Relaxed structures: P42/mnm TiO2(110) on P3121 Te(10-10)

4 cells of TiO2(110) on 3 of Te(10-10), with [001] along [0001]; the film is strained by +3.3% and +0.6% in the plane and −0.2% along its normal. The learned potential PET-MAD placed the film on the substrate, for up to three pairs of terminations. DFT then relaxed up to 6 Å on each side of the interface, with the rest of the substrate held and the rest of the film rigid, and the same atoms of each slab alone.

The interface (96 O, 54 Te and 48 Ti atoms), relaxed in r2SCAN+rVV10:
198
Lattice="0 5.9503 0 -13.3997 0 0 0 0 56" pbc="T T F"
Te -10.651 5.838 6.79
Te -6.184 5.838 6.79
Te -1.718 5.838 6.79
Te -12.331 1.902 7.703
Te -7.864 1.902 7.703
Te -3.398 1.902 7.703
Te -10.583 3.876 8.815
Te -6.116 3.876 8.815
Te -1.65 3.876 8.815
Te -12.827 5.936 10.711
Te -8.36 5.936 10.711
Te -3.894 5.936 10.711
Te -10.118 1.983 11.724
Te -5.651 1.983 11.724
Te -1.185 1.983 11.724
Te -12.807 3.967 12.75
Te -8.341 3.967 12.75
Te -3.874 3.967 12.75
Te -10.574 0 14.566
Te -6.107 0 14.566
Te -1.641 0 14.566
Te -12.351 1.983 15.592
Te -7.885 1.983 15.592
Te -3.418 1.983 15.592
Te -10.574 3.967 16.618
Te -6.107 3.967 16.618
Te -1.641 3.967 16.618
Te -12.807 0 18.434
Te -8.341 0 18.434
Te -3.874 0 18.434
Te -10.118 1.983 19.461
Te -5.651 1.983 19.461
Te -1.185 1.983 19.461
Te -12.807 3.967 20.487
Te -8.341 3.967 20.487
Te -3.874 3.967 20.487
Te -10.574 0 22.303
Te -6.107 0 22.303
Te -1.641 0 22.303
Te -12.351 1.983 23.329
Te -7.885 1.983 23.329
Te -3.418 1.983 23.329
Te -6.106 3.968 24.337
Te -1.657 3.969 24.346
Te -10.59 3.972 24.356
Te -8.363 5.946 26.087
Te -3.946 0.048 26.162
Te -12.898 0.072 26.245
Te -10.131 1.968 27.176
Te -5.75 2.026 27.216
Te -1.254 2.04 27.336
Te -8.431 3.993 28.079
Te -4.066 4.053 28.146
Te -12.88 4.025 28.227
O -9.766 2.805 30.631
O -3.046 2.803 30.635
O -9.774 5.775 30.628
O -3.036 5.763 30.627
O -11.867 1.313 31.716
Ti -9.678 1.311 31.684
O -7.65 1.31 31.678
O -5.153 1.311 31.703
Ti -3.079 1.302 31.682
O -0.951 1.312 31.709
O -11.855 4.288 31.732
Ti -9.793 4.293 31.701
O -7.647 4.288 31.697
O -5.16 4.285 31.728
Ti -2.963 4.287 31.72
O -0.957 4.285 31.729
Ti -13.094 2.781 32.001
Ti -6.384 2.817 31.993
Ti -13.096 5.791 31.996
Ti -6.397 5.758 31.993
O -9.749 2.798 33.135
O -3.052 2.797 33.138
O -9.746 5.779 33.134
O -3.054 5.776 33.133
O -13.125 2.795 33.811
O -6.429 2.799 33.805
O -13.126 5.78 33.808
O -6.432 5.777 33.804
Ti -9.906 2.799 34.99
Ti -3.206 2.798 34.994
Ti -9.908 5.775 34.994
Ti -3.209 5.775 34.998
O -11.071 1.312 35.07
O -8.436 1.313 35.091
O -4.372 1.311 35.07
O -1.739 1.312 35.093
O -11.072 4.289 35.066
O -8.436 4.288 35.091
O -4.371 4.288 35.069
O -1.735 4.288 35.088
Ti -13.325 1.312 35.156
Ti -6.623 1.312 35.15
Ti -13.32 4.288 35.15
Ti -6.624 4.287 35.153
O -13.12 2.8 36.325
O -6.42 2.8 36.325
O -13.12 5.775 36.325
O -6.42 5.775 36.325
O -9.766 2.8 37.049
O -3.066 2.8 37.049
O -9.766 5.775 37.049
O -3.066 5.775 37.049
O -11.819 1.317 38.306
Ti -9.767 1.312 38.307
O -7.717 1.307 38.307
O -5.119 1.317 38.306
Ti -3.067 1.312 38.307
O -1.017 1.307 38.307
Ti -13.117 2.8 38.307
Ti -6.417 2.8 38.307
O -11.819 4.293 38.306
Ti -9.767 4.287 38.307
O -7.717 4.282 38.307
O -5.119 4.293 38.306
Ti -3.067 4.287 38.307
O -1.017 4.282 38.307
Ti -13.117 5.776 38.307
Ti -6.417 5.776 38.307
O -9.77 2.8 39.564
O -3.07 2.8 39.564
O -9.77 5.775 39.564
O -3.07 5.775 39.564
O -13.116 2.8 40.288
O -6.416 2.8 40.288
O -13.116 5.775 40.288
O -6.416 5.775 40.288
Ti -13.116 1.312 41.546
O -11.067 1.307 41.546
O -8.469 1.317 41.544
Ti -6.417 1.312 41.546
O -4.367 1.307 41.546
O -1.769 1.317 41.544
Ti -9.767 2.8 41.545
Ti -3.068 2.8 41.545
Ti -13.116 4.287 41.546
O -11.067 4.282 41.546
O -8.469 4.293 41.544
Ti -6.417 4.287 41.546
O -4.367 4.282 41.546
O -1.769 4.293 41.544
Ti -9.767 5.776 41.545
Ti -3.068 5.776 41.545
O -13.12 2.8 42.802
O -6.42 2.8 42.802
O -13.12 5.775 42.802
O -6.42 5.775 42.802
O -9.766 2.8 43.526
O -3.066 2.8 43.526
O -9.766 5.775 43.526
O -3.066 5.775 43.526
Ti -9.552 1.313 44.689
Ti -2.852 1.313 44.689
Ti -9.552 4.288 44.689
Ti -2.852 4.288 44.689
O -11.807 1.311 44.792
O -7.75 1.31 44.765
O -5.107 1.311 44.792
O -1.05 1.31 44.765
O -11.807 4.287 44.792
O -7.75 4.286 44.765
O -5.107 4.287 44.792
O -1.05 4.286 44.765
Ti -12.97 2.802 44.876
Ti -6.27 2.802 44.876
Ti -12.97 5.777 44.876
Ti -6.27 5.777 44.876
O -9.752 2.799 46.032
O -3.052 2.799 46.032
O -9.752 5.775 46.032
O -3.052 5.775 46.032
O -13.142 2.797 46.725
O -6.442 2.797 46.725
O -13.142 5.772 46.725
O -6.442 5.772 46.725
Ti -9.786 2.803 47.837
Ti -3.086 2.803 47.837
Ti -9.786 5.778 47.837
Ti -3.086 5.778 47.837
O -11.03 1.308 48.124
O -8.536 1.31 48.148
O -4.33 1.308 48.124
O -1.836 1.31 48.148
O -11.03 4.283 48.124
O -8.536 4.285 48.148
O -4.33 4.283 48.124
O -1.836 4.285 48.148
Ti -13.146 1.313 48.183
Ti -6.446 1.313 48.183
Ti -13.146 4.288 48.183
Ti -6.446 4.288 48.183
O -13.128 2.798 49.237
O -6.428 2.798 49.237
O -13.128 5.773 49.237
O -6.428 5.773 49.237

The strained slab of P42/mnm TiO2(110) alone (96 O and 48 Ti atoms), relaxed in r2SCAN+rVV10:
144
Lattice="0 5.9503 0 -13.3997 0 0 0 0 32" pbc="T T F"
O -9.777 2.795 6.694
O -3.077 2.795 6.694
O -9.777 5.77 6.694
O -3.077 5.77 6.694
Ti -9.818 1.306 7.747
Ti -3.118 1.306 7.747
Ti -9.818 4.281 7.747
Ti -3.118 4.281 7.747
O -11.881 1.308 7.775
O -7.67 1.308 7.794
O -5.182 1.308 7.775
O -0.97 1.308 7.794
O -11.882 4.283 7.775
O -7.67 4.283 7.794
O -5.182 4.283 7.775
O -0.97 4.283 7.794
Ti -13.146 2.799 8.078
Ti -6.446 2.799 8.078
Ti -13.146 5.774 8.078
Ti -6.446 5.774 8.078
O -9.785 2.797 9.204
O -3.085 2.797 9.205
O -9.785 5.773 9.204
O -3.085 5.773 9.205
O -13.106 2.797 9.889
O -6.406 2.797 9.889
O -13.106 5.773 9.889
O -6.406 5.773 9.889
O -8.462 1.31 11.139
O -1.762 1.31 11.139
Ti -9.624 2.8 11.055
Ti -2.924 2.8 11.055
O -8.462 4.286 11.139
O -1.762 4.285 11.139
Ti -9.624 5.775 11.055
Ti -2.924 5.775 11.055
Ti -12.909 1.309 11.231
O -11.1 1.309 11.166
Ti -6.209 1.309 11.231
O -4.4 1.309 11.166
Ti -12.909 4.284 11.231
O -11.1 4.284 11.166
Ti -6.209 4.284 11.231
O -4.4 4.284 11.166
O -13.117 2.797 12.4
O -6.418 2.797 12.4
O -13.117 5.773 12.4
O -6.418 5.773 12.4
O -9.764 2.798 13.124
O -3.064 2.798 13.124
O -9.764 5.773 13.124
O -3.064 5.773 13.124
O -11.817 1.315 14.381
Ti -9.764 1.31 14.382
O -7.715 1.305 14.382
O -5.117 1.315 14.381
Ti -3.065 1.31 14.382
O -1.015 1.305 14.382
Ti -13.115 2.798 14.382
Ti -6.415 2.798 14.382
O -11.817 4.29 14.381
Ti -9.764 4.285 14.382
O -7.715 4.28 14.382
O -5.117 4.29 14.381
Ti -3.065 4.285 14.382
O -1.015 4.28 14.382
Ti -13.115 5.773 14.382
Ti -6.415 5.773 14.382
O -9.767 2.797 15.639
O -3.068 2.797 15.639
O -9.767 5.773 15.639
O -3.068 5.773 15.639
O -13.114 2.798 16.362
O -6.414 2.798 16.362
O -13.114 5.773 16.362
O -6.414 5.773 16.362
Ti -13.114 1.31 17.62
O -11.065 1.305 17.62
O -8.467 1.315 17.619
Ti -6.414 1.31 17.62
O -4.365 1.305 17.62
O -1.767 1.315 17.619
Ti -9.765 2.798 17.62
Ti -3.065 2.798 17.62
Ti -13.114 4.285 17.62
O -11.065 4.28 17.62
O -8.467 4.29 17.619
Ti -6.414 4.285 17.62
O -4.365 4.28 17.62
O -1.767 4.29 17.619
Ti -9.765 5.773 17.62
Ti -3.065 5.773 17.62
O -13.117 2.797 18.877
O -6.418 2.797 18.877
O -13.117 5.773 18.877
O -6.418 5.773 18.877
O -9.764 2.798 19.601
O -3.064 2.798 19.601
O -9.764 5.773 19.601
O -3.064 5.773 19.601
Ti -9.55 1.311 20.764
O -7.747 1.308 20.84
Ti -2.85 1.311 20.764
O -1.048 1.308 20.84
Ti -9.55 4.286 20.764
O -7.747 4.283 20.84
Ti -2.85 4.286 20.764
O -1.048 4.283 20.84
O -11.805 1.309 20.867
O -5.105 1.309 20.867
O -11.805 4.284 20.867
O -5.105 4.284 20.867
Ti -12.968 2.799 20.951
Ti -6.268 2.799 20.951
Ti -12.968 5.775 20.951
Ti -6.268 5.775 20.951
O -9.75 2.797 22.106
O -3.05 2.797 22.106
O -9.75 5.772 22.106
O -3.05 5.772 22.106
O -13.14 2.794 22.799
O -6.44 2.794 22.799
O -13.14 5.77 22.799
O -6.44 5.77 22.799
Ti -9.784 2.8 23.911
Ti -3.084 2.8 23.911
Ti -9.784 5.776 23.911
Ti -3.084 5.776 23.911
O -11.027 1.306 24.198
O -8.534 1.307 24.222
O -4.328 1.306 24.198
O -1.834 1.307 24.222
O -11.027 4.281 24.198
O -8.534 4.282 24.222
O -4.328 4.281 24.198
O -1.834 4.282 24.222
Ti -13.144 1.311 24.258
Ti -6.444 1.311 24.258
Ti -13.144 4.286 24.258
Ti -6.444 4.286 24.258
O -13.126 2.796 25.311
O -6.426 2.796 25.311
O -13.126 5.771 25.311
O -6.426 5.771 25.311
